Relaxed structures: RuSn on amorphous ZrO2

The learned potential PET-MAD made the oxide and the electrode by melting and quenching. DFT then relaxed the atoms toward forces of 0.1 eV/Å.

A periodic stack of oxide and electrode (O84Ru30Sn30Zr42), relaxed in r2SCAN:
186
Lattice="10.5 0 0 0 10.5 0 0 0 27.6188" pbc="T T T"
Zr 3.65 2.687 0.014
Zr 1.28 6.108 0.233
Zr 9.625 9.498 0.552
O 8.251 7.827 0.672
Zr 10.239 2.514 0.781
Zr 7.007 1.198 0.993
O 0.695 4.365 1.033
O 3.678 0.546 1.101
O 0.45 7.882 1.103
O 0.478 0.556 1.162
O 5.483 2.866 1.169
O 5.251 8.25 1.22
O 8.219 2.984 1.349
O 7.961 10.034 1.746
Zr 6.932 4.589 1.753
O 5.044 5.72 1.773
O 2.847 2.826 1.97
O 2.311 6.175 2.101
O 2.779 8.863 2.256
Zr 2.129 0.313 2.399
Zr 7.29 8.152 2.364
Zr 4.067 7.307 2.723
O 7.791 6.103 2.787
O 0.146 2.67 2.91
O 6.129 1.075 2.971
Zr 1.558 4.238 3.077
Zr 1.01 7.718 3.134
Zr 4.603 2.603 3.216
O 9.064 8.201 3.438
O 0.19 5.817 3.484
O 0.748 9.746 3.548
O 6.206 3.974 3.622
O 5.707 7.937 3.853
O 8.789 0.894 4.028
O 3.17 1.087 3.991
O 3.454 4.198 4.09
O 2.719 7.323 4.378
Zr 9.017 6.34 4.538
Zr 6.856 0.829 4.895
Zr 9.817 2.511 4.903
O 8.765 4.384 4.951
Zr 9.784 9.821 4.995
O 1.128 3.67 5.071
O 5.222 2.25 5.218
O 0.185 7.746 5.353
O 7.769 9.466 5.464
Zr 6.677 4.099 5.58
O 7.192 6.356 5.636
O 5.353 10.141 5.833
Zr 3.576 0.652 5.942
O 0.03 0.914 5.885
O 7.743 2.355 5.91
Zr 6.116 8.139 5.9
Zr 2.966 4.01 6.085
Zr 2.205 7.612 6.298
O 2.484 9.575 6.335
O 5.032 4.627 6.749
O 4.423 7.487 6.769
O 3.013 2.247 6.955
O 2.429 5.69 7.001
Sn 4.626 6.016 8.369
Sn 7.76 8.204 8.68
Sn 10.473 2.907 8.79
Sn 0.422 8.081 9.015
Sn 8.386 5.054 9.241
Sn 1.999 0.25 9.662
Sn 4.83 9.017 9.701
Sn 8.89 0.224 9.895
Sn 5.765 3.693 10.525
Ru 6.309 6.68 10.5
Sn 2.568 3.998 10.638
Ru 8.44 2.63 10.894
Ru 3.599 6.487 10.875
Ru 9.088 7.095 10.937
Ru 10.398 4.522 11.1
Ru 0.382 1.831 11.333
Ru 1.191 6.964 11.307
Ru 7.268 9.007 11.297
Sn 5.939 0.825 11.412
Ru 0.236 9.441 11.389
Ru 3.229 1.57 11.68
Ru 2.899 9.229 11.768
Ru 7.98 4.926 12.031
Ru 5.081 8.084 12.344
Ru 5.379 5.433 12.605
Ru 9.019 0.777 12.802
Ru 6.838 2.701 13.085
Ru 1.59 3.087 13.103
Ru 9.529 3.313 13.136
Ru 2.209 5.45 13.064
Ru 7.358 7.117 13.065
Ru 1.4 0.379 13.155
Ru 10.066 6.022 13.187
Ru 1.408 8.172 13.498
Sn 9.331 8.72 13.583
Sn 4.264 3.261 13.73
Ru 6.709 9.939 13.694
Sn 4.082 0.025 13.876
Sn 3.947 6.901 14.453
Sn 7.315 4.807 14.671
Sn 10.204 1.774 15.294
Ru 2.538 1.896 15.337
Ru 0.608 4.211 15.288
Sn 7.036 1.371 15.396
Sn 0.94 6.706 15.589
Ru 8.799 6.701 15.727
Sn 6.591 8.243 15.705
Sn 1.337 10.009 15.88
Ru 8.909 9.999 15.86
Ru 5.639 3.416 16.326
Sn 3.05 4.423 16.471
Ru 4.646 6.629 16.932
Sn 4.253 1.237 17.185
Sn 6.979 5.684 17.595
Sn 2.471 7.998 17.641
Sn 10.002 4.769 17.725
Sn 9.726 8.074 17.913
Sn 7.456 2.835 18.328
Sn 5.234 8.982 18.341
Sn 7.964 10.38 18.31
O 6.834 3.374 20.436
O 4.908 5.571 20.778
O 8.638 5.53 21.037
O 5.649 0.417 21.064
O 3.644 2.348 21.268
O 2.09 4.934 21.347
Zr 6.793 6.469 21.272
O 1.338 7.369 21.259
Zr 0.138 5.706 21.429
O 7.253 8.364 21.405
O 8.371 1.439 21.575
O 0.004 3.541 21.642
Zr 5.19 3.62 21.569
O 1.74 0.696 21.838
Zr 8.441 3.353 21.869
Zr 3.387 6.584 21.912
O 3.242 8.909 21.936
Zr 1.081 9.297 21.962
Zr 7.281 10.332 22.019
Zr 3.934 0.304 22.066
Zr 1.963 3.07 22.267
O 9.585 9.462 22.311
O 6.773 4.782 22.672
O 5.326 7.101 22.699
O 3.817 4.388 23.017
O 5.896 2.504 23.302
O 10.369 5.873 23.355
O 5.613 10.085 23.516
O 3.387 1.171 23.883
O 8.812 3.305 23.944
O 2.986 6.727 23.874
O 1.029 8.915 23.97
O 7.965 0.341 24.193
O 1.57 3.503 24.261
Zr 9.424 9.419 24.321
Zr 5.722 8.109 24.355
O 7.792 8.078 24.475
Zr 6.441 4.22 24.644
Zr 5.373 1.281 24.918
Zr 3.174 4.774 24.928
O 10.477 0.698 24.953
Zr 10.086 4.861 25.081
O 8.036 5.403 25.159
O 5.132 5.741 25.231
Zr 2.285 8.006 25.334
O 4.081 8.941 25.264
Zr 8.807 1.848 25.405
Zr 1.949 0.998 25.456
O 4.498 3.229 25.502
O 1.554 5.944 25.747
O 6.882 2.474 25.798
O 3.912 0.998 26.337
O 9.546 8.773 26.303
O 9.875 3.263 26.422
Zr 8.095 7.066 26.417
O 6.069 7.779 26.407
O 2.011 9.764 26.466
O 9.89 6.066 26.776
O 1.749 2.256 27.002
O 6.03 0.145 27.193
O 3.392 4.771 27.209
O 3.162 7.468 27.231
O 8.841 0.968 27.393
Zr 4.964 6.293 27.392
Zr 4.221 9.579 27.427
O 6.879 5.502 27.555

A periodic stack of oxide and electrode (O84Ru30Sn30Zr42), relaxed in r2SCAN:
186
Lattice="10.5 0 0 0 10.5 0 0 0 27.5945" pbc="T T T"
Zr 6.459 1.538 0.103
Zr 1.565 3.365 0.233
O 7.754 10.147 0.199
O 5.294 10.366 0.165
O 2.588 1.557 0.358
Zr 8.883 3.479 0.584
O 0.022 4.906 0.941
O 0.024 2.359 1.191
O 2.587 6.707 1.369
O 7.847 5.098 1.507
O 5.289 5.688 1.537
O 10.272 7.433 1.455
Zr 8.687 8.927 1.489
O 7.786 2.146 1.613
Zr 1.698 8.706 1.665
O 0.088 9.943 1.707
O 2.901 3.767 1.757
O 5.41 1.854 1.955
Zr 3.449 1.689 2.319
O 3.131 10.144 2.332
Zr 3.515 5.493 2.841
O 7.473 7.78 2.757
Zr 10.129 1.106 2.885
Zr 10.216 5.925 2.904
O 8.342 10.341 2.917
Zr 6.726 5.801 3.098
O 1.526 1.764 3.337
Zr 6.925 1.367 3.482
O 2.036 8.231 3.59
O 5.688 10.102 3.55
O 5.346 4.431 3.692
O 1.369 5.31 3.704
O 4.527 7.153 3.725
O 8.854 2.318 3.832
O 8.705 5.178 4.066
Zr 3.899 9.229 4.129
O 3.882 1.75 4.332
O 10.023 7.483 4.272
Zr 6.979 8.841 4.605
O 0.013 0.322 4.917
O 3.439 5.063 4.937
O 6.803 6.66 5.058
O 6.657 2.624 5.156
O 7.598 0.168 5.256
Zr 1.927 1.481 5.274
O 2.57 10.037 5.443
Zr 4.784 3.463 5.465
Zr 1.17 8.164 5.503
O 0.391 3.226 5.584
Zr 8.709 3.112 5.747
O 5.239 8.673 5.679
Zr 8.83 6.462 5.818
Zr 1.627 4.741 5.899
Zr 4.722 6.625 5.855
O 2.828 7.289 6.139
O 2.876 2.975 6.319
O 0.364 6.29 6.333
O 8.313 8.419 6.252
Zr 9.209 10.359 6.427
O 5.291 4.902 6.71
O 8.514 4.778 6.799
O 8.986 1.712 7.075
O 0.344 9.194 7.07
Sn 1.454 9.383 8.946
Sn 2.356 4.482 9.057
Sn 0.947 1.811 9.652
Sn 8.767 3.754 9.695
Sn 4.528 6.859 9.787
Sn 7.227 0.72 9.934
Sn 5.751 3.892 10.535
Sn 1.26 7.009 10.715
Ru 3.244 2.468 10.893
Sn 7.057 8.215 10.888
Ru 0.552 4.507 11.085
Sn 9.849 9.49 11.109
Sn 3.633 10.146 11.314
Ru 3.379 5.018 11.622
Ru 5.462 1.579 11.764
Sn 9.585 2.258 12.115
Ru 1.294 0.723 12.223
Ru 5.885 6.032 12.219
Ru 3.484 7.606 12.183
Sn 8.86 5.638 12.276
Ru 7.438 10.454 12.601
Ru 1.957 3.285 12.814
Ru 7.29 3.441 12.846
Ru 0.688 8.212 13.171
Ru 1.619 5.798 13.281
Ru 4.675 3.574 13.457
Ru 8.548 8.143 13.509
Ru 3.478 1.289 13.558
Ru 9.75 10.481 13.628
Sn 5.753 8.458 13.706
Ru 6.013 1.229 14.101
Ru 10.214 3.946 14.228
Ru 3.949 5.981 14.181
Sn 2.765 9.091 14.369
Sn 6.589 5.295 14.759
Ru 9.893 6.321 14.844
Sn 1.034 1.595 14.872
Ru 2.409 4.132 15.116
Sn 8.201 2.347 15.211
Ru 7.674 10.029 15.273
Ru 10.073 8.82 15.481
Ru 1.682 6.816 15.687
Ru 4.706 10.237 15.65
Sn 4.554 2.514 16.017
Ru 7.822 7.458 15.959
Ru 4.85 7.306 16.053
Ru 8.558 4.774 16.485
Sn 0.625 4.301 17.035
Sn 2.435 0.669 17.241
Ru 6.937 1.281 17.402
Sn 3.574 5.42 17.395
Sn 2.915 8.408 17.537
Sn 6.287 9.193 17.524
Sn 9.245 10.386 17.505
Sn 9.968 7.059 17.613
Sn 6.61 6.09 17.999
Ru 2.846 3.06 18.153
Sn 8.522 2.997 18.539
Sn 5.111 2.177 19.003
Sn 0.777 2.8 19.805
O 4.652 9.186 20.351
O 0.439 4.954 20.674
O 8.273 8.917 20.692
O 1.381 8.056 20.907
O 5.277 2.754 21.076
O 7.782 3.856 21.162
O 3.116 4.497 21.417
Zr 6.377 9.015 21.375
Zr 1.957 6.046 21.502
Zr 3.13 9.103 21.594
Zr 9.977 8.719 21.673
Zr 3.327 2.6 21.762
O 2.639 0.579 21.944
Zr 9.378 4.711 21.905
O 9.389 6.718 22.14
O 10.038 0.217 22.172
O 3.592 7.137 22.196
O 6.747 0.213 22.426
O 6.481 7.335 22.514
Zr 6.357 3.589 22.593
O 4.69 9.259 22.982
O 1.213 9.065 23.341
O 2.026 2.743 23.446
O 1.45 5.919 23.45
O 4.739 2.357 23.519
O 8.897 8.839 23.544
Zr 8.505 0.388 23.588
Zr 1.204 0.779 23.553
O 10.152 3.826 23.551
O 7.85 4.894 23.62
O 5.123 4.931 23.725
O 7.422 2.329 23.859
Zr 4.816 7.037 23.872
Zr 8.123 6.957 23.882
Zr 5.387 0.377 24.12
O 9.959 1.377 24.537
Zr 1.32 4.275 24.689
Zr 1.111 7.662 24.792
O 2.43 0.386 25.045
O 9.803 6.484 24.968
O 3.15 7.481 25.033
Zr 8.763 3.405 25.052
O 6.561 7.293 25.142
O 7.13 10.331 25.065
Zr 4.683 3.583 25.454
O 4.773 9.476 25.472
O 4.998 1.579 25.947
O 2.777 3.514 26.023
O 0.104 3.554 26.2
O 4.652 5.546 26.208
O 1.533 5.858 26.316
O 0.311 8.222 26.51
O 8.378 4.932 26.565
Zr 6.479 8.985 26.63
Zr 3.487 0.109 26.719
O 8.204 2.266 26.655
O 6.017 3.646 27.037
Zr 9.94 6.461 27.09
Zr 3.388 6.911 27.067
Zr 6.435 5.758 27.444
O 8.021 7.484 27.475
O 5.296 7.582 27.484
O 2.749 8.879 27.492

A periodic stack of oxide and electrode (O84Ru30Sn30Zr42), relaxed in r2SCAN:
186
Lattice="10.5 0 0 0 10.5 0 0 0 27.1249" pbc="T T T"
Zr 4.423 0.531 0.139
O 2.79 2.106 0.118
O 5.448 5.34 0.1
Zr 7.516 9.409 0.124
Zr 3.764 4.034 0.248
Zr 7.444 2.078 0.325
O 9.305 3.196 0.301
O 5.368 2.501 0.504
O 1.452 8.083 0.537
O 0.655 0.723 0.838
O 9.46 8.752 0.875
O 8.587 0.547 1.027
O 2.656 5.595 0.992
O 2.958 10.166 1.093
O 6.169 0.174 1.237
O 7.76 5.914 1.163
Zr 5.786 6.726 1.542
O 1.089 3.248 1.715
O 0.028 5.737 1.679
O 4.415 8.154 1.878
O 7.084 8.326 2.043
Zr 2.253 1.489 2.183
O 7.439 2.96 2.21
Zr 2.393 8.551 2.309
O 3.707 3.632 2.365
Zr 9.52 3.677 2.364
Zr 8.997 7.03 2.445
O 4.263 1.087 2.519
Zr 9.86 10.371 2.484
Zr 2.029 4.86 2.909
Zr 5.574 2.564 2.965
Zr 5.438 9.745 3.031
O 1.423 10.316 3.111
O 9.928 1.849 3.248
O 10.461 8.349 3.204
O 5.728 6.003 3.346
O 8.607 5.147 3.41
O 2.286 6.825 3.475
O 3.64 9.444 3.942
O 6.368 0.85 3.959
O 0.315 4.21 4.096
O 8.799 10.034 4.189
O 2.234 1.98 4.287
O 8.487 7.261 4.564
O 5.361 3.253 4.81
O 6.178 8.87 4.816
O 2.811 4.782 4.877
Zr 6.197 6.811 5.069
Zr 2.393 10.485 5.185
Zr 0.177 2.351 5.275
Zr 9.244 5.304 5.316
Zr 10.087 8.597 5.295
Zr 7.372 10.341 5.542
O 0.372 0.338 5.588
Zr 2.499 6.708 5.569
O 1.695 8.609 5.607
O 0.244 6.58 5.778
O 8.935 3.304 5.851
O 4.428 6.911 5.893
Zr 3.357 3.09 5.96
O 7.211 5.321 5.993
O 3.701 1.012 6.358
Zr 6.599 3.337 6.475
O 1.483 2.999 6.622
O 8.618 9.113 6.68
O 7.018 1.372 6.775
O 4.784 3.497 7.304
Sn 3.823 0.676 8.546
Sn 1.268 10.071 8.596
Sn 2.424 6.851 8.787
Sn 8.704 8.643 8.932
Sn 9.911 5.753 9.049
Sn 7.237 4.543 9.195
Sn 7.492 1.365 9.299
Sn 5.862 7.561 9.41
Ru 9.829 0.249 10.168
Ru 0.491 8.046 10.218
Sn 3.819 3.95 10.354
Sn 10.42 2.76 10.542
Ru 2.986 9.189 10.609
Ru 5.05 0.566 10.789
Ru 2.473 1.615 10.832
Ru 1.353 5.097 10.801
Ru 7.454 9.815 11.085
Ru 5.87 5.417 11.316
Ru 8.692 4.683 11.421
Ru 7.936 7.256 11.44
Sn 3.409 6.703 11.763
Ru 5.344 8.663 11.804
Sn 6.801 2.846 11.857
Ru 9.662 9.127 12.068
Ru 1.068 0.406 12.433
Ru 8.968 1.116 12.565
Sn 10.368 6.435 12.595
Ru 4.392 2.435 12.663
Ru 1.65 8.473 12.796
Ru 3.618 10.279 12.833
Sn 1.868 3.417 12.931
Ru 6.192 0.404 13.027
Ru 7.583 8.756 13.458
Ru 7.72 6.137 13.726
Sn 5.199 5.034 13.825
Sn 8.93 3.518 13.87
Ru 3.982 8.093 14.173
Ru 10.093 9.801 14.393
Ru 0.386 1.801 14.572
Ru 6.152 2.563 14.879
Ru 2.039 9.972 14.933
Sn 1.861 6.651 15.008
Sn 3.633 1.515 15.099
Ru 3.171 4.09 15.103
Ru 10.002 5.504 15.215
Ru 5.588 9.975 15.249
Sn 8.056 0.684 15.257
Ru 6.082 7.3 15.353
Sn 8.887 7.796 15.75
Sn 7.075 4.822 16.23
Ru 8.865 2.941 16.566
Sn 0.937 3.572 16.594
Sn 0.313 0.358 16.947
Sn 4.274 5.97 16.936
Sn 3.55 8.915 16.922
Sn 5.874 1.509 17.338
Sn 6.572 8.764 17.583
Sn 3.479 3.344 17.906
Sn 9.527 5.414 17.939
Sn 8.521 1.696 18.809
O 1.697 6.217 20.042
O 2.519 9.62 20.44
O 4.801 1.098 20.532
O 4.163 4.332 20.613
O 7.09 3.472 20.71
O 9.988 8.386 20.684
O 6.546 9.34 20.949
Zr 4.516 9.687 20.953
O 0.774 1.544 21.208
Zr 3.254 5.977 21.241
Zr 0.794 10.016 21.202
Zr 5.209 2.851 21.322
Zr 0.262 6.531 21.328
O 9.773 4.663 21.421
O 4.55 7.512 21.48
O 7.133 6.454 21.697
Zr 8.122 8.555 21.712
Zr 7.838 4.574 22.107
Zr 0.358 3.095 22.292
O 1.661 4.753 22.412
O 1.777 7.383 22.443
O 9.143 10.16 22.588
O 9.403 7.124 22.908
O 4.147 10.138 22.921
O 4.021 2.438 23.048
O 6.195 3.815 23.053
O 1.501 10.019 23.056
O 9.108 2.7 23.239
O 4.083 5.543 23.178
Zr 5.688 6.764 23.198
O 6.656 1.026 23.496
O 7.076 8.519 23.623
Zr 2.752 0.933 23.866
O 1.532 2.619 23.99
Zr 8.654 0.836 24.113
Zr 2.652 4.507 24.243
Zr 2.344 8.182 24.198
O 7.291 5.895 24.336
O 4.465 8.024 24.288
Zr 5.613 9.796 24.442
Zr 5.69 2.601 24.547
Zr 8.873 7.518 24.784
O 4.426 0.99 25.179
O 2.36 6.338 25.158
O 0.461 7.94 25.272
O 4.189 3.796 25.366
O 2.237 9.96 25.419
O 10.318 1.123 25.497
O 8.966 9.497 25.475
O 7.152 3.412 25.791
O 7.178 0.714 25.865
O 9.524 5.907 25.995
O 1.558 4.231 26.163
O 7.352 7.54 26.327
Zr 7.504 5.367 26.357
O 5.408 9.393 26.383
Zr 0.361 9.681 26.465
Zr 0.637 2.497 26.768
Zr 0.976 6.265 26.831

A periodic stack of oxide and electrode (O84Ru30Sn30Zr42), relaxed in r2SCAN:
186
Lattice="10.5 0 0 0 10.5 0 0 0 27.484" pbc="T T T"
O 6.563 4.216 0.027
Zr 7.695 9.098 0.027
Zr 4.061 9.985 0.031
O 9.069 3.539 0.13
Zr 8.164 5.689 0.109
O 8.532 0.426 0.205
Zr 7.202 2.184 0.235
Zr 4.643 6.424 0.422
O 2.653 6.494 0.569
O 0.335 1.729 0.931
O 8.764 7.684 1.141
O 0.998 4.199 1.166
O 3.052 0.626 1.282
O 4.313 8.404 1.3
O 0.473 9.487 1.299
O 5.71 1.8 1.65
O 3.89 4.534 1.663
O 0.695 6.949 1.912
O 6.614 9.478 1.952
Zr 9.786 3.37 2.149
O 8.48 5.06 2.084
O 5.92 6.532 2.099
O 8.11 2.215 2.172
Zr 2.081 5.46 2.346
Zr 1.403 0.643 2.41
Zr 4.386 2.855 2.731
Zr 9.954 8.267 2.867
Zr 7.199 0.634 3.097
Zr 5.291 8.328 3.119
O 9 10.091 3.268
O 0.1 1.956 3.516
O 2.678 1.994 3.49
Zr 7.151 5.602 3.476
O 3.339 6.988 3.482
O 0.291 4.554 3.632
O 5.699 4.126 3.799
O 8.472 7.181 4.05
O 1.012 9.735 3.951
O 5.518 1.555 4.252
O 2.947 4.431 4.26
O 3.962 9.43 4.455
O 6.564 9.556 4.489
O 0.521 7.214 4.587
O 5.903 6.901 4.708
Zr 1.323 3.111 4.839
Zr 2.353 8.145 4.783
O 8.094 1.545 4.902
O 8.111 4.476 4.956
Zr 9.833 0.505 5.05
Zr 4.297 5.612 5.25
Zr 9.863 5.654 5.385
Zr 6.547 2.992 5.486
Zr 5.273 0.007 5.817
Zr 7.709 8.168 5.831
O 0.739 1.567 5.973
O 9.134 9.453 6.097
O 0.596 4.451 6.218
O 3.165 6.987 6.159
O 5.344 4.394 6.374
O 5.952 1.573 6.785
O 8.664 6.647 6.797
O 6.174 8.983 6.926
Sn 3.421 0.071 8.615
Sn 5.138 8.204 8.625
Sn 8.544 6.307 9.226
Sn 4.947 5.195 9.611
Sn 1.104 9.055 9.869
Sn 8.139 10.202 9.987
Sn 1.411 1.914 10.148
Sn 6.204 2.193 10.116
Ru 5.604 10.026 10.514
Ru 6.547 7.375 10.729
Sn 9.203 2.853 10.792
Ru 7.256 4.62 10.784
Ru 3.814 1.484 11.026
Ru 9.387 8.043 10.983
Ru 10.177 0.389 11.559
Sn 4.009 8.118 11.651
Sn 3.238 3.828 12.002
Sn 0.077 5.848 12.284
Ru 1.442 8.207 12.341
Ru 5.319 5.633 12.36
Ru 7.41 9.199 12.471
Ru 7.92 6.567 12.642
Sn 2.185 0.202 12.711
Ru 5.988 3.104 12.74
Ru 7.769 1.335 13.017
Sn 5.12 0.295 13.095
Ru 2.658 6.174 13.146
Ru 8.712 4.012 13.205
Sn 0.106 2.117 13.574
Sn 9.815 9.208 13.571
Ru 5.789 7.82 13.704
Ru 1.569 4.137 14.324
Ru 3.375 8.702 14.392
Ru 4.161 4.168 14.533
Sn 6.748 5.253 14.631
Ru 3.033 1.877 14.872
Ru 7.279 10.154 14.872
Ru 0.795 7.633 15.144
Ru 8.156 7.682 15.074
Ru 8.632 1.739 15.296
Sn 9.827 5.412 15.277
Sn 6.012 2.315 15.481
Sn 3.064 6.319 15.803
Ru 5.037 10.362 15.82
Sn 1.678 10.079 16.049
Ru 5.502 7.534 16.125
Ru 0.659 1.987 16.203
Ru 9.421 9.933 16.157
Ru 2.701 3.843 16.691
Ru 8.601 3.609 16.828
Ru 5.528 4.587 16.822
Sn 7.528 6.282 17.534
Sn 3.783 1.658 17.59
Sn 10.079 7.718 17.564
Sn 7.033 9.346 17.592
Sn 3.718 8.741 17.681
Sn 0.442 4.05 17.962
Sn 9.337 1.202 18.207
Sn 6.765 3.278 18.715
Sn 3.829 5.39 18.675
O 1.036 10.206 20.717
O 8.086 5.887 20.84
O 5.921 7.713 20.942
O 1.009 3.188 20.976
O 6.225 0.144 21.08
O 3.509 1.476 21.207
O 0.788 6.814 21.184
Zr 8.107 0.463 21.344
O 3.43 8.398 21.385
O 5.379 4.504 21.498
O 8.262 2.41 21.689
Zr 7.433 4.208 21.721
Zr 1.356 1.392 21.818
Zr 1.413 8.647 21.791
Zr 0.824 4.982 21.902
Zr 4.526 6.641 21.85
Zr 7.639 7.446 21.882
O 8.834 9.132 21.93
Zr 4.472 10.263 22.041
Zr 4.044 3.14 22.294
O 2.94 5.067 22.308
O 10.082 1.02 22.715
O 9.382 4.618 22.721
O 2.57 10.153 23.047
O 6.198 6.545 23.191
O 4.877 1.493 23.42
O 2.275 2.535 23.354
O 7.654 0.455 23.496
O 7.093 3.607 23.642
O 5.259 9.336 23.748
O 3.741 7.218 23.773
O 8.682 7.332 23.801
O 0.674 8.741 23.76
Zr 8.816 2.233 23.949
O 0.951 5.522 23.877
O 4.293 3.946 24.211
Zr 9.25 9.412 24.171
Zr 2.839 5.523 24.618
Zr 9.493 5.615 24.562
Zr 2.729 8.9 24.795
Zr 6.002 0.497 24.95
Zr 5.86 7.562 25.019
O 9.92 3.533 25.082
O 9.665 0.635 25.2
Zr 3.173 2.213 25.181
Zr 6.058 4.019 25.389
O 7.28 9.142 25.36
O 3.769 0.205 25.524
O 7.693 5.408 25.543
O 7.396 2.095 25.611
O 1.941 7.098 25.649
O 4.829 5.752 25.887
O 2.323 4.037 25.976
O 1.435 1.63 26.132
O 5.008 2.381 26.133
O 4.346 8.29 26.172
O 9.733 8.803 26.353
O 10.068 5.961 26.646
O 1.869 9.399 26.663
Zr 0.563 3.365 26.796
O 5.983 0.051 27.039
Zr 0.085 0.172 26.965
O 6.632 7.233 27.076
Zr 0.86 7.567 27.359

A periodic stack of oxide and electrode (O84Ru30Sn30Zr42), relaxed in r2SCAN:
186
Lattice="10.5 0 0 0 10.5 0 0 0 27.3099" pbc="T T T"
Zr 2.022 2.622 0.024
Zr 1.938 8.304 0.118
Zr 9.662 0.493 0.361
O 0.427 9.467 0.378
Zr 7.413 3.048 0.642
O 3.36 4.179 0.559
Zr 9.832 5.674 0.663
O 3.665 6.712 0.891
O 3.247 1.31 1.042
O 0.986 6.711 1.042
O 5.801 9.735 1.075
O 0.825 4.093 1.195
O 6.328 7.178 1.278
O 0.67 1.538 1.534
O 3.033 9.221 1.544
O 5.955 1.83 1.649
O 5.913 4.472 1.641
O 8.509 9.521 1.739
O 8.664 4.354 1.793
O 8.523 1.622 1.903
Zr 2.37 5.397 1.926
O 9.077 6.837 2.241
Zr 4.63 8.078 2.215
Zr 7.007 0.151 2.593
Zr 2.226 0.451 2.601
Zr 7.275 5.961 2.739
Zr 10.121 2.774 2.923
Zr 5.283 3.203 3.221
O 0.714 9.426 3.34
O 3.43 4.374 3.362
O 2.841 6.977 3.383
Zr 9.378 8.491 3.422
O 3.778 1.816 3.613
O 5.429 6.697 3.578
O 5.605 9.341 3.626
O 0.413 4.468 3.777
O 1.28 1.823 3.992
O 6.959 4.282 3.984
O 3.147 9.928 4.08
O 6.246 1.459 4.215
O 7.77 7.328 4.311
O 8.178 9.948 4.279
O 9.284 1.939 4.61
O 0.194 7.243 4.908
Zr 1.887 8.494 4.895
Zr 4.008 5.953 4.956
Zr 4.535 0.473 5.087
Zr 2.692 3.147 5.127
O 4.768 3.913 5.292
Zr 6.154 8.126 5.26
Zr 0.187 5.262 5.564
O 3.907 7.947 5.575
Zr 7.723 0.962 5.829
O 2.316 5.25 5.773
Zr 0.362 1.219 5.911
Zr 6.882 4.446 6.02
O 8.792 4.976 5.98
O 5.849 6.264 6.112
O 1.272 9.923 6.073
O 3.326 1.581 6.182
O 6.115 10.032 6.153
O 0.932 3.143 6.254
O 6.98 2.598 6.659
O 9.301 0.635 6.935
Sn 4.588 7.888 8.938
Sn 4.01 4.971 8.989
Sn 9.517 5.347 9.109
Sn 0.917 7.502 9.484
Sn 7.344 1.101 9.594
Sn 6.804 5.877 9.816
Sn 9.996 2.644 10.117
Sn 4.519 2.439 10.197
Sn 9.902 9.812 10.348
Sn 4.989 10.079 10.693
Sn 1.93 0.91 10.934
Ru 3.143 6.624 10.884
Ru 7.495 3.448 11.077
Ru 8.948 7.27 11.212
Ru 5.669 7.518 11.538
Sn 2.04 4.372 11.635
Ru 4.942 4.723 11.776
Ru 9.604 4.846 11.901
Ru 8.673 1.125 12.103
Ru 0.799 6.795 12.175
Sn 7.51 9.218 12.348
Ru 6.051 1.996 12.387
Sn 2.622 8.73 12.431
Ru 7.308 5.591 12.593
Ru 0.399 2.468 12.761
Ru 3.447 2.31 12.89
Ru 10.143 9.179 13.01
Ru 4.486 10.477 13.3
Ru 4.185 6.784 13.355
Ru 8.485 3.209 13.499
Ru 1.755 0.393 13.605
Ru 9.287 6.773 13.729
Ru 0.494 4.773 13.968
Sn 5.839 3.89 14.243
Ru 3.142 4.645 14.202
Sn 6.859 0.639 14.546
Ru 9.757 0.971 14.552
Ru 1.902 6.853 14.579
Sn 6.432 7.285 14.657
Ru 1.706 2.615 15.076
Ru 8.394 8.983 15.066
Ru 3.494 8.854 15.152
Sn 3.734 0.981 15.632
Sn 0.697 9.404 15.556
Ru 3.994 6.36 15.946
Sn 9.83 3.437 16.08
Ru 7.326 2.688 16.178
Ru 1.838 4.962 16.343
Sn 9.983 6.502 16.324
Ru 4.129 3.591 16.399
Sn 8.517 0.392 17.072
Ru 1.87 7.581 17.094
Sn 6.409 5.016 17.183
Sn 4.401 8.743 17.637
Sn 7.427 8.091 17.655
Sn 2.076 2.635 17.89
Sn 5.531 1.822 18.033
Sn 3.379 5.634 18.46
Sn 1.836 10.121 18.504
Sn 10.214 8.072 18.925
O 2.602 0.36 20.552
O 10.239 6.92 20.802
O 3.184 7.629 20.902
O 7.497 1.393 21.044
O 2.048 4.352 20.958
O 0.092 2.657 21.113
Zr 2.073 2.178 21.234
O 8.704 4.47 21.28
O 5.129 5.012 21.25
O 7.125 7.204 21.43
Zr 0.194 4.984 21.522
O 5.334 9.969 21.494
Zr 3.374 5.799 21.651
Zr 3.369 9.357 21.758
Zr 6.916 5.308 21.915
O 3.911 2.423 22.029
Zr 8.764 2.461 21.983
Zr 5.791 1.409 22.223
Zr 10.453 8.127 22.51
O 8.718 9.127 22.522
O 1.402 9.482 22.508
O 1.444 6.47 22.615
Zr 6.578 8.674 22.584
O 6.898 3.214 22.705
O 4.738 7.819 23.152
O 1.78 1.809 23.392
O 0.23 4.202 23.373
O 6.833 0.136 23.477
O 3.077 4.891 23.543
O 3.523 9.997 23.736
O 9.326 1.528 23.798
O 6.736 5.61 23.89
O 9.868 6.734 23.908
O 5.214 2.108 24.113
Zr 3.397 2.982 24.177
Zr 8.587 10.109 24.398
Zr 1.652 0.038 24.489
Zr 1.342 5.664 24.531
O 8.488 3.985 24.634
O 10.481 9.393 24.566
O 7.471 8.232 24.708
Zr 6.483 3.564 24.8
Zr 4.134 8.38 25.009
Zr 10.172 2.988 25.079
Zr 8.367 6.132 25.08
O 1.687 3.722 25.516
O 4.692 4.316 25.486
O 2.436 7.096 25.566
O 3.382 1.779 25.921
O 5.396 9.747 25.917
O 10.213 5.249 26
O 2.694 9.586 26.04
O 0.658 1.29 26.081
O 5.416 7.178 26.159
O 6.343 2.123 26.441
O 8.223 10.178 26.438
O 7.035 4.721 26.626
O 9.094 2.503 26.857
O 8.489 7.042 26.905
Zr 6.936 8.492 26.92
Zr 4.884 0.852 27.043
Zr 5.04 5.385 27.155
